Relaxed surfaces of TiVNb3Se6Te2 (P63/mmc)

Miller indices refer to the conventional cell with roughly a = 6.9 Å, c = 12.7 Å. A slab's termination, or an adsorbate's site, needn't be the most stable one. Unless it was free, the lattice is the bulk crystal's, which may come from another functional.

A (0001) slab (12 Nb, 24 Se, 8 Te, 4 Ti and 4 V atoms, net moment 2.1 μB), relaxed in PBEsol:
52
Lattice="6.9415 0 0 0 12.0231 0 0 0 27.5164" pbc="T T F"
Ti 0 11.992 7.636
Te 3.471 10 8.63
Te 0 4.035 8.688
Se 1.711 1.008 8.993
Se 5.23 1.008 8.993
Se 3.471 4.121 8.99
Se 1.811 6.957 8.979
Se 5.13 6.957 8.979
Se 0 10.003 8.997
Nb 1.745 3.045 10.595
Nb 5.196 3.045 10.595
Nb 0 6.027 10.59
V 3.471 6.024 10.614
Nb 1.79 8.995 10.573
Nb 5.152 8.995 10.573
V 0 12.012 10.6
Nb 3.471 11.971 10.579
Se 1.714 0.986 12.175
Se 5.228 0.986 12.175
Se 3.471 4.068 12.222
Se 1.774 6.996 12.207
Se 5.168 6.996 12.207
Se 0 10.025 12.158
Te 0 4.019 12.478
Te 3.471 10.015 12.49
Ti 0 11.997 13.715
Ti 3.471 6.038 13.802
Te 3.471 1.992 15.038
Te 0 8.02 15.027
Se 0 1.943 15.295
Se 1.757 5.026 15.342
Se 5.184 5.026 15.342
Se 1.697 11.039 15.31
Se 5.244 11.039 15.31
Se 3.471 8.009 15.358
Nb 1.725 2.967 16.921
Nb 5.216 2.967 16.921
V 3.471 6.022 16.916
Nb 0 6.064 16.938
Nb 1.681 9.04 16.944
Nb 5.261 9.04 16.944
V 0 12.011 16.902
Nb 3.471 12.007 16.926
Se 0 1.891 18.526
Se 1.76 5.003 18.524
Se 5.182 5.003 18.524
Se 3.471 8.032 18.519
Se 1.659 11.078 18.537
Se 5.282 11.078 18.537
Te 3.471 1.976 18.829
Te 0 8.034 18.886
Ti 3.471 6.043 19.88

A (0001) slab (6 Nb, 12 Se, 4 Te, 2 Ti and 2 V atoms, net moment 2.2 μB), relaxed in PBEsol with the first 13 atoms held:
26
Lattice="6.9415 0 0 -3.4708 6.0115 0 0 0 26.2388" pbc="T T F"
V 0 0 10.574
Nb -1.709 3.021 10.574
Nb 1.709 3.021 10.574
Nb 0 5.981 10.574
Se 1.696 0.979 12.173
Se 5.245 0.979 12.173
Se 3.471 4.053 12.173
Te 0 4.008 12.481
Ti 0 0 13.758
Te 3.471 2.004 15.036
Se 0 1.958 15.344
Se -1.775 5.032 15.344
Se 1.775 5.032 15.344
Ti 0 0 7.561
Te 0 4.008 8.635
Se 1.711 0.988 8.983
Se 5.23 0.988 8.983
Se 3.471 4.036 8.983
V 0 0 16.938
Nb 3.471 0.014 16.945
Nb 1.748 2.999 16.945
Nb 5.194 2.999 16.945
Se 0 1.929 18.538
Se -1.8 5.047 18.538
Se 1.8 5.047 18.538
Te 3.471 2.004 18.86

A (10-12) slab (18 Nb, 36 Se, 12 Te, 6 Ti and 6 V atoms, net moment 1.8 μB), relaxed in PBEsol:
78
Lattice="6.9415 0 0 0 17.5148 0 0 0 27.8943" pbc="T T F"
Te 3.471 17.151 7.46
Se 1.683 4.031 7.572
Se 5.258 4.031 7.572
Se 0 17.374 7.708
Nb 3.471 2.303 7.798
V 0 2.264 7.872
Te 3.471 7.27 8.748
Se 1.689 11.531 8.868
Se 5.253 11.531 8.868
Se 0 7.356 9.117
Ti 0 4.684 9.37
Nb 1.737 0.235 9.594
Nb 5.205 0.235 9.594
Nb 1.785 9.177 9.75
Nb 5.157 9.177 9.75
Ti 3.471 12.915 9.782
Se 1.83 15.117 9.914
Se 5.112 15.117 9.914
Se 0 2.139 10.206
Te 3.471 2.296 10.382
Se 1.696 5.175 11.221
Se 5.246 5.175 11.221
Se 0 9.581 11.497
V 0 7.025 11.625
Nb 3.471 7.05 11.584
Nb 0 15.595 11.749
Te 3.471 9.814 11.772
V 3.471 15.635 11.754
Te 0 12.884 11.995
Se 3.471 13.164 12.224
Se 1.77 17.436 12.161
Se 5.171 17.436 12.161
Te 0 2.817 13.379
Se 1.697 7.448 13.446
Se 5.245 7.448 13.446
Se 3.471 3.026 13.603
Nb 1.69 4.905 13.842
Nb 5.252 4.905 13.842
Ti 3.471 0.504 13.947
Ti 0 9.262 13.947
Nb 1.69 13.618 14.052
Nb 5.252 13.618 14.052
Se 3.471 15.497 14.291
Se 1.697 11.075 14.448
Se 5.245 11.075 14.448
Te 0 15.706 14.515
Se 1.77 1.087 15.734
Se 5.171 1.087 15.734
Se 3.471 5.359 15.67
Te 0 5.64 15.899
Nb 0 2.928 16.145
V 3.471 2.888 16.14
Te 3.471 8.71 16.122
V 0 11.499 16.269
Nb 3.471 11.473 16.31
Se 0 8.942 16.397
Se 1.696 13.348 16.673
Se 5.246 13.348 16.673
Te 3.471 16.228 17.512
Se 0 16.384 17.688
Se 1.83 3.406 17.98
Se 5.112 3.406 17.98
Ti 3.471 5.609 18.113
Nb 1.785 9.346 18.145
Nb 5.157 9.346 18.145
Nb 1.737 0.774 18.301
Nb 5.205 0.774 18.301
Ti 0 13.839 18.524
Se 0 11.168 18.777
Se 1.689 6.992 19.027
Se 5.253 6.992 19.027
Te 3.471 11.254 19.147
V 0 16.259 20.022
Nb 3.471 16.22 20.096
Se 0 1.149 20.187
Se 1.683 14.492 20.323
Se 5.258 14.492 20.323
Te 3.471 1.372 20.435
